Relaxed surfaces of GaVO4 (P3121)

Miller indices refer to the conventional cell with roughly a = 5.2 Å, c = 11.6 Å. A slab's termination, or an adsorbate's site, needn't be the most stable one. Unless it was free, the lattice is the bulk crystal's, which may come from another functional.

A (10-10) slab (15 Ga, 60 O and 15 V atoms), relaxed in r2SCAN:
90
Lattice="5.2614 0 0 0 11.6158 0 0 0 40.7347" pbc="T T F"
O 3.952 9.118 7.407
V 4.525 9.217 8.865
O 0.71 10.182 8.973
O 4.869 7.678 9.617
O 4.768 1.463 9.842
O 3.375 9.645 10.364
Ga 1.686 10.391 10.478
V 0.181 1.53 11.271
Ga 4.431 8.295 11.292
O 1.442 0.286 11.403
O 0.819 3.144 11.573
O 0.731 9.23 11.851
O 4.209 1.187 12.486
O 3.784 7.244 12.566
Ga 1.311 3.843 13.131
O 2.983 4.618 13.084
O 2.915 10.172 13.368
V 1.312 9.652 13.504
V 3.962 5.872 13.625
O 0.289 5.292 13.687
Ga 3.976 0.038 13.806
O 0.329 10.816 14.207
O 1.301 2.601 14.503
O 1.252 8.267 14.471
O 3.466 6.369 15.188
O 3.238 0.73 15.311
V 2.234 2.023 15.799
Ga 2.35 7.661 15.824
O 3.239 3.289 16.348
O 3.312 9.109 16.382
O 1.226 1.439 17.054
O 1.304 7.032 17.164
O 0.246 10.268 17.646
O 0.398 4.489 17.73
Ga 3.954 3.878 17.91
V 3.917 9.701 17.866
Ga 1.276 0.048 18.242
V 1.335 5.784 18.328
O 2.961 10.994 18.432
O 2.937 5.252 18.575
O 3.872 8.434 19.012
O 3.91 2.486 19.094
O 0.632 0.655 19.836
O 0.686 6.379 19.783
V 4.897 1.936 20.367
Ga 4.875 7.744 20.367
O 0.632 3.217 20.899
O 0.686 9.108 20.951
O 3.91 1.386 21.641
O 3.872 7.053 21.722
O 2.937 10.236 22.16
O 2.961 4.494 22.303
V 1.335 9.704 22.406
Ga 1.276 3.824 22.493
Ga 3.954 11.609 22.825
V 3.917 5.786 22.868
O 0.398 10.998 23.004
O 0.246 5.22 23.088
O 1.304 8.455 23.57
O 1.226 2.433 23.681
O 3.239 0.583 24.387
O 3.312 6.378 24.353
V 2.234 1.849 24.936
Ga 2.35 7.826 24.911
O 3.238 3.142 25.424
O 3.466 9.119 25.547
O 1.301 1.271 26.232
O 1.252 7.22 26.264
O 0.329 4.671 26.528
Ga 3.976 3.834 26.929
O 0.289 10.196 27.048
V 3.962 9.616 27.11
V 1.312 5.836 27.231
O 2.915 5.315 27.366
Ga 1.311 0.029 27.604
O 2.983 10.869 27.651
O 4.209 2.685 28.249
O 3.784 8.244 28.169
O 0.731 6.258 28.884
O 0.819 0.727 29.162
O 1.442 3.585 29.332
Ga 4.431 7.193 29.443
V 0.181 2.342 29.464
Ga 1.686 5.097 30.257
O 3.375 5.843 30.37
O 4.768 2.409 30.892
O 4.869 7.81 31.118
O 0.71 5.306 31.762
V 4.525 6.27 31.87
O 3.952 6.369 33.327

A (11-24) slab (18 Ga, 72 O and 18 V atoms), relaxed in r2SCAN with the first 50 atoms held:
108
Lattice="9.1129 0 0 0 15.6734 0 0 0 28.0783" pbc="T T F"
V 7.042 1.575 11.443
Ga 7.037 9.413 11.441
O 6.434 3.162 11.605
O 6.416 11.128 11.604
O 7.75 13.601 11.616
O 7.835 5.816 11.701
O 1.278 6.639 12.447
O 4.042 7.617 12.455
O 1.363 14.565 12.49
O 3.974 15.484 12.563
Ga 2.076 3.011 12.74
O 0.514 3.945 12.679
V 2.071 10.846 12.743
O 0.582 11.672 12.659
V 0 5.568 12.801
Ga 0 13.401 12.806
O 7.253 0.914 13
O 7.235 8.762 13.129
Ga 2.481 7.647 13.39
V 2.485 15.482 13.392
O 1.878 1.396 13.555
O 1.86 9.362 13.553
O 3.193 11.835 13.566
O 3.279 4.049 13.651
O 5.834 4.873 14.397
O 8.598 5.851 14.405
O 5.92 12.799 14.439
O 8.531 13.718 14.512
O 5.071 2.179 14.628
O 5.139 9.905 14.609
Ga 6.632 1.245 14.69
V 6.627 9.08 14.692
V 4.556 3.802 14.751
Ga 4.556 11.635 14.755
O 2.696 14.821 14.949
O 2.679 6.996 15.079
Ga 7.037 5.881 15.34
V 7.042 13.716 15.342
O 6.416 7.596 15.503
O 7.75 10.069 15.515
O 6.434 15.303 15.505
O 7.835 2.283 15.6
O 1.278 3.107 16.346
O 4.042 4.084 16.354
O 1.363 11.033 16.389
O 3.974 11.951 16.462
O 0.514 0.413 16.578
V 2.071 7.314 16.642
O 0.582 8.139 16.558
Ga 2.076 15.152 16.64
O 2.691 13.656 7.653
O 7.57 9.266 7.909
O 1.029 10.267 8.416
O 0.384 7.427 8.456
O 0.548 15.226 8.481
O 1.462 2.48 8.592
O 3.855 3.798 8.782
V 8.868 9.073 8.777
V 1.997 14.283 8.926
Ga 0.532 1.129 9.235
O 7.411 12.194 9.323
Ga 1.67 6.687 9.368
V 2.504 3.518 9.564
Ga 1.637 11.252 9.727
O 3.155 7.636 9.764
O 3.026 15.416 9.786
O 1.606 5.016 9.884
O 1.523 12.976 10.021
O 5.163 13.48 10.445
O 5.763 8.392 10.512
O 8.568 9.186 10.497
O 5.886 0.695 10.621
O 8.531 1.575 10.582
O 4.959 5.718 10.727
V 6.68 12.595 10.686
V 4.474 7.392 10.832
Ga 4.502 15.098 10.81
O 2.816 2.772 11.11
O 2.554 10.509 11.122
Ga 6.344 4.886 11.387
V 9.103 1.997 16.696
Ga 9.08 9.906 16.78
Ga 2.385 4.312 16.92
O 7.27 5.053 16.928
O 7.014 12.965 16.873
O 5.705 9.503 17.269
V 2.378 12.002 17.373
O 3.05 0.735 17.527
O 1.818 5.84 17.545
O 3.126 8.277 17.546
O 1.795 13.617 17.525
Ga 5.366 12.723 17.704
O 5.813 1.383 17.753
O 5.115 6.367 18.191
O 4.744 14.309 18.212
O 8.528 2.273 18.281
Ga 4.815 8.132 18.263
V 4.498 0.348 18.413
O 8.184 10.01 18.378
V 6.647 5.568 18.493
Ga 6.762 2.595 18.579
V 6.476 10.033 18.688
O 2.603 11.384 18.815
O 5.845 11.591 19.029
O 7.656 6.576 19.175
O 6.42 4.073 19.452
O 5.736 8.873 19.732
O 4.317 0.743 19.939

A (11-20) slab (12 Ga, 48 O and 12 V atoms), relaxed in r2SCAN with the first 36 atoms held:
72
Lattice="9.1129 0 0 0 11.6158 0 0 0 26.7052" pbc="T T F"
Ga 4.556 3.872 10.898
V 4.556 9.68 10.892
O 1.86 1.38 11.533
O 7.253 6.364 11.533
O 7.235 0.651 11.622
O 1.878 7.093 11.622
O 5.071 8.394 11.891
O 4.042 10.965 11.891
O 5.139 2.492 11.95
O 3.974 5.252 11.95
O 7.75 3.221 12.513
O 1.363 4.523 12.513
O 7.835 9.124 12.541
O 1.278 10.235 12.541
Ga 2.481 0 12.564
V 6.627 1.936 12.566
V 2.485 5.808 12.566
Ga 6.632 7.744 12.564
Ga 0 3.872 13.528
V 0 9.68 13.523
O 6.416 1.38 14.164
O 2.696 6.364 14.164
O 2.679 0.651 14.252
O 6.434 7.093 14.252
O 0.514 8.394 14.521
O 8.598 10.965 14.521
O 0.582 2.492 14.581
O 8.531 5.252 14.581
O 3.193 3.221 15.143
O 5.92 4.523 15.143
Ga 7.037 0 15.194
V 2.071 1.936 15.197
V 7.042 5.808 15.197
Ga 2.076 7.744 15.194
O 3.279 9.124 15.172
O 5.834 10.235 15.172
O 8.366 8.431 7.43
O 1.318 10.128 7.532
V 0.397 8.89 8.39
O 7.068 6.538 8.809
Ga 1.243 11.419 8.759
O 1.355 7.524 8.856
O 0.768 1.582 8.985
O 3 0.395 9.335
O 9.029 10.292 9.734
O 4.485 6.707 9.753
V 2.238 1.797 9.919
O 3.156 3.238 9.868
O 5.986 4.376 9.926
V 6.177 6.102 10.031
Ga 2.816 7.386 9.962
O 3.244 9.215 9.956
O 6.016 10.127 10.043
Ga 7.567 10.709 10.737
Ga 4.575 3.852 16.195
V 4.494 9.827 16.197
O 1.659 1.584 16.843
O 7.221 0.604 16.878
O 7.022 6.348 16.851
O 1.778 7.063 16.86
O 3.969 11.13 16.932
O 4.176 5.524 17.116
Ga 5.363 6.926 17.231
O 5.227 2.725 17.397
O 4.903 8.573 17.459
Ga 0.648 2.868 17.62
O 1.679 4.299 17.827
V 2.465 5.846 17.848
V 6.678 1.868 17.93
O 8.085 3.01 18.017
O 2.675 6.404 19.307
O 6.428 1.267 19.366
